Relaxed surfaces of LaRh2Ga2 (P4/nmm)

Miller indices refer to the conventional cell with roughly a = 4.4 Å, c = 10.1 Å. A slab's termination, or an adsorbate's site, needn't be the most stable one. Unless it was free, the lattice is the bulk crystal's, which may come from another functional.

A (112) slab (16 Ga, 8 La and 16 Rh atoms), relaxed in r2SCAN:
40
Lattice="6.133 0 0 0 11.7377 0 0 0 24.8195" pbc="T T F"
Ga 0 10.562 7.905
Rh 0 4.521 8.27
Ga 1.728 2.817 8.402
Ga 4.405 2.817 8.402
La 3.066 11.376 8.48
La 3.066 6.06 8.649
Rh 1.526 8.799 8.739
Rh 4.607 8.799 8.739
Rh 0 1.108 8.81
Ga 0 6.87 9.106
Rh 3.066 2.968 10.524
Ga 3.066 9.012 10.662
Ga 1.395 1.13 10.914
Ga 4.738 1.13 10.914
La 0 4.201 10.982
Rh 1.562 6.998 11.108
Rh 4.571 6.998 11.108
La 0 9.883 11.089
Ga 3.066 5.116 11.779
Rh 3.066 11.251 11.791
Rh 0 1.008 13.028
Ga 0 7.144 13.041
La 3.066 2.377 13.73
Rh 1.504 5.262 13.711
Rh 4.629 5.262 13.711
La 3.066 8.058 13.838
Ga 1.671 11.129 13.906
Ga 4.462 11.129 13.906
Ga 0 3.247 14.158
Rh 0 9.291 14.296
Ga 3.066 5.389 15.714
Rh 3.066 11.152 16.009
Rh 1.541 3.461 16.081
Rh 4.592 3.461 16.081
La 0 6.2 16.17
La 0 0.884 16.339
Ga 1.339 9.443 16.417
Ga 4.794 9.443 16.417
Rh 3.066 7.738 16.549
Ga 3.066 1.697 16.915

A (103) slab (16 Ga, 8 La and 16 Rh atoms), relaxed in r2SCAN:
40
Lattice="4.3367 0 0 0 16.414 0 0 0 24.8946" pbc="T T F"
Ga 3.252 2.117 7.993
Ga 1.084 7.947 8.033
Rh 1.084 10.374 8.057
Rh 3.252 16.09 8.321
La 1.084 13.659 8.629
La 3.252 5.406 8.654
Ga 3.252 11.221 8.705
Rh 1.084 2.895 8.852
Rh 3.252 8.611 9.002
Ga 1.084 0.443 9.272
Rh 1.084 6.834 10.287
Ga 3.252 15.25 10.605
Rh 3.252 12.76 10.729
Ga 1.084 4.393 10.808
La 1.084 10.148 10.862
Ga 3.252 7.687 11.276
La 3.252 2.016 11.368
Rh 3.252 5.208 11.714
Rh 1.084 15.928 11.655
Ga 1.084 13.431 11.876
Ga 3.252 11.75 13.018
Rh 1.084 3.559 13.18
Rh 3.252 9.253 13.239
La 1.084 6.751 13.527
Ga 1.084 1.08 13.619
La 3.252 15.033 14.032
Ga 3.252 4.374 14.087
Rh 1.084 12.421 14.165
Ga 1.084 9.93 14.289
Rh 3.252 1.933 14.607
Ga 3.252 8.324 15.623
Rh 1.084 0.155 15.893
Rh 3.252 5.872 16.042
La 1.084 3.361 16.241
Ga 1.084 13.96 16.19
La 3.252 11.522 16.266
Rh 1.084 9.091 16.574
Rh 3.252 14.807 16.838
Ga 3.252 0.82 16.862
Ga 1.084 6.65 16.902

A (001) slab (16 Ga, 8 La and 16 Rh atoms), relaxed in r2SCAN with the first 22 atoms held:
40
Lattice="4.3367 0 0 0 8.6733 0 0 0 35.656" pbc="T T F"
La 3.252 1.084 12.616
La 3.252 5.421 12.616
Rh 1.084 3.252 13.954
Rh 1.084 7.589 13.954
Ga 1.084 1.084 15.222
Ga 3.252 3.252 15.222
Ga 1.084 5.421 15.222
Ga 3.252 7.589 15.222
Rh 3.252 1.084 16.49
Rh 3.252 5.421 16.49
La 1.084 3.252 17.828
La 1.084 7.589 17.828
Ga 3.252 1.084 19.002
Ga 3.252 5.421 19.002
Rh 1.084 1.084 20.226
Rh 3.252 3.252 20.226
Rh 1.084 5.421 20.226
Rh 3.252 7.589 20.226
Ga 1.084 3.252 21.45
Ga 1.084 7.589 21.45
La 3.252 1.084 22.624
La 3.252 5.421 22.624
La 1.084 3.252 8.195
Ga 3.252 0.948 8.964
Ga 3.252 5.556 8.964
Rh 3.252 3.252 10.107
Rh 1.084 1.107 10.168
Rh 1.084 5.398 10.168
Rh 3.252 7.589 10.258
Ga 1.084 7.589 11.419
Ga 1.084 3.252 11.457
Rh 1.084 7.589 23.901
Rh 1.084 3.252 24.017
Ga 3.252 7.589 25.109
Ga 1.084 1.101 25.218
Ga 1.084 5.404 25.218
Ga 3.252 3.252 25.359
Rh 3.252 0.95 26.479
Rh 3.252 5.555 26.479
La 1.084 7.589 27.444

A (101) slab (12 Ga, 6 La and 12 Rh atoms), relaxed in r2SCAN:
30
Lattice="4.3367 0 0 0 10.9072 0 0 0 27.4948" pbc="T T F"
La 3.252 5.874 8.155
Ga 3.252 2.53 8.825
Rh 1.084 7.797 8.992
Ga 3.252 9.053 9.077
Rh 1.084 3.663 9.214
Rh 3.252 0.409 10.156
Ga 1.084 5.815 10.419
Ga 1.084 1.58 10.656
Rh 3.252 7.016 10.827
La 1.084 9.255 11.599
La 3.252 3.895 11.835
Ga 3.252 0.685 12.633
Rh 1.084 6.194 12.835
Rh 1.084 1.784 13.236
Ga 3.252 7.366 13.292
Ga 1.084 4.103 14.203
Rh 3.252 9.685 14.259
Rh 3.252 5.275 14.66
Ga 1.084 10.784 14.861
La 1.084 7.574 15.66
La 3.252 2.214 15.896
Rh 1.084 4.453 16.668
Ga 3.252 9.888 16.839
Ga 3.252 5.654 17.076
Rh 1.084 0.152 17.339
Rh 3.252 7.806 18.281
Ga 1.084 2.416 18.418
Rh 3.252 3.672 18.503
Ga 1.084 8.939 18.67
La 1.084 5.595 19.34

A (104) slab (20 Ga, 10 La and 20 Rh atoms), relaxed in r2SCAN with the first 15 atoms held:
50
Lattice="4.3367 0 0 0 20.0266 0 0 0 26.4906" pbc="T T F"
Rh 1.084 2.195 12.169
La 3.252 4.742 12.244
Ga 1.084 7.207 12.178
Rh 1.084 9.697 12.154
Ga 1.084 19.71 12.154
La 1.084 12.773 13.148
Rh 3.252 7.819 13.238
Ga 3.252 10.308 13.214
Rh 3.252 15.32 13.223
Ga 3.252 17.832 13.238
Ga 1.084 3.451 14.345
Rh 1.084 5.94 14.322
Ga 1.084 15.954 14.322
Rh 1.084 18.466 14.336
La 3.252 0.986 14.412
Ga 1.084 14.784 7.78
La 3.252 12.486 8.176
Rh 1.084 17.16 8.178
Rh 3.252 2.796 8.904
Rh 3.252 15.28 8.92
Ga 3.252 17.916 8.903
La 1.084 0.315 8.98
Ga 3.252 5.264 8.984
Ga 1.084 3.449 9.942
Ga 1.084 10.826 9.925
Rh 1.084 13.363 9.926
Rh 1.084 5.948 10.001
La 3.252 8.39 10.157
La 1.084 16.554 10.943
Rh 3.252 11.507 10.994
Ga 3.252 1.659 11.054
Ga 3.252 14.028 11.09
Rh 3.252 19.179 11.063
La 1.084 9.089 15.305
Ga 3.252 6.549 15.364
Rh 3.252 4.082 15.456
Ga 3.252 14.035 15.466
Rh 3.252 11.427 15.664
Ga 1.084 12.469 16.337
La 3.252 17.253 16.436
Rh 1.084 2.207 16.492
Rh 1.084 14.904 16.457
Ga 1.084 19.675 16.494
Rh 3.252 0.324 17.271
La 1.084 5.134 17.461
Ga 3.252 2.701 17.58
Rh 3.252 7.184 17.716
Ga 3.252 9.662 17.716
Rh 1.084 10.542 17.75
Ga 1.084 8.144 18.575

A (113) slab (20 Ga, 10 La and 20 Rh atoms), relaxed in r2SCAN with the first 18 atoms held:
50
Lattice="6.133 0 0 3.0665 13.5937 0 0 0 26.564" pbc="T T F"
Rh 6.133 10.948 11.43
Ga 4.6 8.977 11.701
Ga 7.666 8.977 11.701
Rh 6.133 7.006 11.971
La 3.066 11.933 12.335
Ga 3.066 3.081 12.529
Rh 1.533 1.142 12.829
Rh 4.6 1.142 12.829
Ga 6.133 12.798 13.13
La 6.133 3.946 13.323
Rh 3.066 8.873 13.687
Ga 4.6 6.902 13.958
Ga 7.666 6.902 13.958
Rh 3.066 4.931 14.229
La 6.133 9.858 14.593
Ga 6.133 1.006 14.786
Rh 4.6 12.661 15.087
Rh 7.666 12.661 15.087
La 6.133 3.185 7.835
Ga 3.067 7.255 8.013
Ga 3.067 3.273 8.55
Rh 1.625 5.307 8.503
Rh 4.509 5.307 8.503
La 6.133 7.926 8.915
Ga 4.653 10.952 9.439
Ga 7.612 10.952 9.439
Rh 3.066 12.785 9.517
Rh 3.066 9.094 9.64
La 3.067 0.371 10.145
Ga 6.133 5.116 10.381
Rh 1.561 3.134 10.529
Rh 4.572 3.134 10.53
Ga 6.133 1.262 10.845
La 3.067 6.042 11.111
Ga 3.067 10.702 15.319
La 3.067 1.828 15.667
Rh 6.132 6.936 15.933
Ga 1.439 4.975 16.226
Ga 4.695 4.971 16.226
Rh 6.138 2.945 16.439
La 3.067 7.833 16.834
Ga 6.132 12.408 17.063
Rh 4.612 10.483 17.211
Rh 7.654 10.483 17.211
Rh 3.066 3.753 17.57
Ga 6.133 8.634 17.706
La 3.065 12.785 17.945
Rh 3.069 0.835 18.385
Ga 1.27 2.38 18.515
Ga 4.865 2.384 18.512

A (001) slab (32 Ga, 16 La and 32 Rh atoms), relaxed in r2SCAN with the first 44 atoms held:
80
Lattice="6.133 0 0 0 12.2659 0 0 0 35.656" pbc="T T F"
La 4.6 0 12.616
La 1.533 3.066 12.616
La 4.6 6.133 12.616
La 1.533 9.199 12.616
Rh 1.533 0 13.954
Rh 4.6 3.066 13.954
Rh 1.533 6.133 13.954
Rh 4.6 9.199 13.954
Ga 0 1.533 15.222
Ga 3.066 1.533 15.222
Ga 0 4.6 15.222
Ga 3.066 4.6 15.222
Ga 0 7.666 15.222
Ga 3.066 7.666 15.222
Ga 0 10.733 15.222
Ga 3.066 10.733 15.222
Rh 4.6 0 16.49
Rh 1.533 3.066 16.49
Rh 4.6 6.133 16.49
Rh 1.533 9.199 16.49
La 1.533 0 17.828
La 4.6 3.066 17.828
La 1.533 6.133 17.828
La 4.6 9.199 17.828
Ga 4.6 0 19.002
Ga 1.533 3.066 19.002
Ga 4.6 6.133 19.002
Ga 1.533 9.199 19.002
Rh 0 1.533 20.226
Rh 3.066 1.533 20.226
Rh 0 4.6 20.226
Rh 3.066 4.6 20.226
Rh 0 7.666 20.226
Rh 3.066 7.666 20.226
Rh 0 10.733 20.226
Rh 3.066 10.733 20.226
Ga 1.533 0 21.45
Ga 4.6 3.066 21.45
Ga 1.533 6.133 21.45
Ga 4.6 9.199 21.45
La 4.6 0 22.624
La 1.533 3.066 22.624
La 4.6 6.133 22.624
La 1.533 9.199 22.624
La 4.6 3.066 8.121
La 1.533 6.181 8.112
La 1.533 12.218 8.112
Ga 1.533 3.066 8.864
Ga 4.6 6.193 8.854
Ga 4.6 12.206 8.854
Ga 1.533 9.199 9.018
Rh 3.076 1.53 10.133
Rh 6.123 1.53 10.133
Rh 3.076 4.603 10.133
Rh 6.123 4.603 10.133
Rh 3.102 7.673 10.163
Rh 6.097 7.673 10.163
Rh 3.102 10.726 10.163
Rh 6.097 10.726 10.163
Ga 4.6 3.066 11.45
Ga 1.533 6.177 11.428
Ga 4.6 9.199 11.441
Ga 1.533 12.222 11.428
Rh 1.533 0.369 24.013
Rh 1.533 5.764 24.013
Rh 4.6 9.199 24.021
Rh 4.6 3.066 24.149
Ga 0.216 7.652 24.995
Ga 2.85 7.652 24.995
Ga 0.216 10.747 24.995
Ga 2.85 10.747 24.995
Rh 1.533 3.066 25.197
Ga 3.268 1.393 25.587
Ga 5.932 1.393 25.587
Ga 3.268 4.74 25.587
Ga 5.932 4.74 25.587
Rh 4.6 6.69 26.292
Rh 4.6 11.708 26.292
Rh 1.533 9.199 26.396
La 4.6 9.199 27.382
